Relaxed surfaces of Mg4Pt3H5 (I4mm)

Miller indices refer to the conventional cell with roughly a = 6.5 Å, c = 6.4 Å. A slab's termination, or an adsorbate's site, needn't be the most stable one. Unless it was free, the lattice is the bulk crystal's, which may come from another functional.

A (110) slab (15 H, 12 Mg and 9 Pt atoms), relaxed in r2SCAN with the first 12 atoms held:
36
Lattice="5.5973 0 0 -2.0177 5.221 0 0 0 27.0449" pbc="T T F"
H 1.321 0.954 11.785
Mg -0.552 2.263 11.768
Pt 2.249 2.295 11.792
H 3.166 3.645 11.785
Mg 1.269 4.92 11.768
H 5.183 0.284 12.902
H -0.575 4.232 12.915
Mg 1.465 0.948 14.113
Pt 4.267 0.912 14.096
Pt 0.432 3.542 14.064
Mg 3.223 3.512 14.113
H 3.338 1.549 15.277
H 1.246 1.122 6.949
H 2.982 3.654 6.949
Pt -1.707 5.008 7.194
Mg -0.72 2.394 7.28
Mg 1.087 5.03 7.28
H 3.013 1.772 8.306
H 1.18 3.029 8.277
Mg 1.199 1.029 9.484
Pt 3.992 1.101 9.502
Pt 0.27 3.652 9.488
Mg 3.052 3.731 9.484
H -0.67 4.297 10.655
Mg -0.239 2.164 16.338
Mg 1.475 4.664 16.338
H 1.641 0.852 16.42
H 3.376 3.383 16.42
Pt -1.321 4.744 16.414
H 1.738 2.646 17.56
Pt 4.562 0.71 18.446
Pt 0.735 3.334 18.627
Mg 1.738 0.717 18.73
Mg 3.537 3.341 18.73
H 3.581 1.382 19.577
H -0.219 3.988 19.838

A (110) slab (15 H, 12 Mg and 9 Pt atoms), relaxed in r2SCAN with the first 14 atoms held:
36
Lattice="5.5973 0 0 -2.0177 5.221 0 0 0 28.1572" pbc="T T F"
H 3.004 1.778 11.781
H 1.148 3.051 11.768
Pt 4.011 1.087 12.931
Mg 1.206 1.058 12.98
Pt 0.232 3.679 12.963
Mg 3.027 3.715 12.98
H -0.697 4.315 14.143
Mg -0.552 2.263 15.243
Mg 1.269 4.92 15.243
H 1.321 0.954 15.26
Pt 2.249 2.295 15.267
H 3.166 3.645 15.26
H 5.183 0.284 16.376
H -0.575 4.232 16.389
H 4.865 0.502 7.155
Mg 1.145 1.161 8.302
Mg 2.909 3.735 8.302
Pt 3.963 1.121 8.413
Pt 0.148 3.736 8.554
H 2.981 1.794 9.513
H 1.18 1.17 10.614
H 2.913 3.699 10.614
Pt -1.753 5.04 10.648
Mg -0.744 2.417 10.662
Mg 1.057 5.043 10.662
Mg 1.46 0.947 17.58
Pt 4.264 0.914 17.562
Pt 0.424 3.547 17.553
Mg 3.223 3.517 17.58
H 3.343 1.545 18.767
Mg -0.297 2.167 19.725
Mg 1.452 4.717 19.725
Pt -1.319 4.742 19.93
H 1.714 0.807 20.122
H 3.445 3.331 20.122
H 5.245 0.242 20.997
